Relaxed structures: Cmcm CaAg(001) on P-6m2 TaN(10-10)

3 cells of CaAg(001) on 8 of TaN(10-10), with [3-10] along [1-213]; the film is strained by +2.2% and −1.8% in the plane and −0.2% along its normal. The learned potential PET-MAD placed the film on the substrate, for up to three pairs of terminations. DFT then relaxed up to 6 Å on each side of the interface, with the rest of the substrate held and the rest of the film rigid, and the same atoms of each slab alone.

The interface (15 Ag, 15 Ca, 40 N and 40 Ta atoms), relaxed in r2SCAN+rVV10:
110
Lattice="5.7615 5.861 0 -5.7615 5.861 0 0 0 35.84" pbc="T T F"
Ta 0.001 0.002 6.796
Ta -2.88 2.932 6.796
Ta 0.001 2.932 6.796
Ta 2.881 2.932 6.796
Ta -2.88 5.863 6.796
Ta 0.001 5.863 6.796
Ta 2.881 5.863 6.796
Ta 0.001 8.793 6.796
N -1.442 1.467 7.631
N 1.439 1.467 7.631
N -4.322 4.397 7.631
N -1.442 4.397 7.631
N 1.439 4.397 7.631
N 4.32 4.397 7.631
N -1.442 7.328 7.631
N 1.439 7.328 7.631
Ta 0.002 1.466 9.314
Ta -2.879 4.396 9.314
Ta 0.002 4.396 9.314
Ta 2.883 4.396 9.314
Ta -2.879 7.326 9.314
Ta 0.002 7.326 9.314
Ta 2.883 7.326 9.314
Ta 0.002 10.257 9.314
N -1.443 2.929 10.165
N 1.438 2.929 10.165
N -4.324 5.86 10.165
N -1.443 5.86 10.165
N 1.438 5.86 10.165
N 4.319 5.86 10.165
N -1.443 8.79 10.165
N 1.438 8.79 10.165
Ta 0 0 11.848
Ta -2.881 2.93 11.848
Ta 0 2.93 11.848
Ta 2.881 2.93 11.848
Ta -2.881 5.861 11.848
Ta 0 5.861 11.848
Ta 2.881 5.861 11.848
Ta 0 8.791 11.848
N -1.44 1.465 12.694
N 1.44 1.465 12.694
N -4.321 4.396 12.694
N -1.44 4.396 12.694
N 1.44 4.396 12.694
N 4.321 4.396 12.694
N -1.44 7.326 12.694
N 1.44 7.326 12.694
Ta 0 1.467 14.386
Ta -2.88 4.394 14.396
Ta -0.002 4.397 14.392
Ta 2.879 4.396 14.393
Ta -2.88 7.328 14.396
Ta -0.002 7.325 14.392
Ta 2.879 7.325 14.394
Ta 0 10.254 14.386
N -1.444 2.926 15.246
N 1.443 2.933 15.232
N -4.311 5.861 15.229
N -1.445 5.861 15.248
N 1.435 5.861 15.231
N 4.319 5.861 15.238
N -1.444 8.796 15.246
N 1.443 8.79 15.233
Ta 0.005 2.921 16.929
Ta -5.751 5.861 16.905
Ta -0.002 5.861 16.95
Ta 2.866 5.861 16.942
Ta 0.005 8.801 16.929
Ta 2.877 2.945 16.956
Ta -2.876 5.861 16.954
Ta 2.877 8.777 16.956
N 1.437 1.464 17.592
N 1.42 4.4 17.616
N 1.42 7.322 17.616
N 1.437 10.258 17.592
N -1.446 4.378 17.663
N 4.333 4.419 17.709
N -1.446 7.344 17.663
N 4.333 7.303 17.708
Ag 1.388 1.806 19.827
Ag 1.366 5.87 19.781
Ca 4.504 5.866 19.837
Ag 1.389 9.924 19.828
Ca -1.113 3.908 19.933
Ca -1.118 7.827 19.932
Ag -0.325 1.909 22.136
Ag -0.336 5.87 22.145
Ag -0.326 9.827 22.137
Ca 2.068 3.896 22.164
Ca -3.647 5.863 22.234
Ca 2.069 7.833 22.165
Ag 1.272 1.939 24.49
Ca -1.225 3.931 24.49
Ag 1.272 5.846 24.49
Ca 4.537 5.885 24.49
Ca -1.225 7.839 24.49
Ag 1.272 9.754 24.49
Ag -0.448 1.965 26.802
Ca 2.075 3.906 26.795
Ca -3.687 5.859 26.795
Ag -0.448 5.872 26.802
Ca 2.075 7.813 26.795
Ag -0.448 9.78 26.802
Ag 1.36 1.955 29.033
Ca -1.167 3.915 29.047
Ag 1.36 5.862 29.033
Ca 4.594 5.869 29.047
Ca -1.167 7.822 29.047
Ag 1.36 9.77 29.033

The strained slab of Cmcm CaAg(001) alone (15 Ag and 15 Ca atoms), relaxed in r2SCAN+rVV10:
30
Lattice="5.7615 5.861 0 -5.7615 5.861 0 0 0 22.4" pbc="T T F"
Ca -1.154 3.915 6.642
Ca 4.607 5.871 6.639
Ca -1.157 7.823 6.642
Ag 1.381 1.956 6.653
Ag 1.378 5.876 6.653
Ag 1.382 9.768 6.657
Ag -0.439 1.961 8.887
Ca 2.086 3.909 8.893
Ca -3.673 5.862 8.895
Ag -0.437 5.873 8.885
Ca 2.088 7.815 8.9
Ag -0.44 9.783 8.883
Ag 1.281 1.938 11.205
Ca -1.216 3.93 11.204
Ag 1.281 5.846 11.205
Ca 4.545 5.884 11.204
Ca -1.216 7.838 11.204
Ag 1.281 9.753 11.205
Ag -0.439 1.964 13.516
Ca 2.083 3.905 13.509
Ca -3.678 5.859 13.509
Ag -0.439 5.871 13.516
Ca 2.083 7.812 13.509
Ag -0.439 9.779 13.516
Ag 1.368 1.954 15.747
Ag 1.368 5.861 15.747
Ag 1.368 9.769 15.747
Ca -1.159 3.914 15.761
Ca 4.603 5.868 15.761
Ca -1.159 7.822 15.761
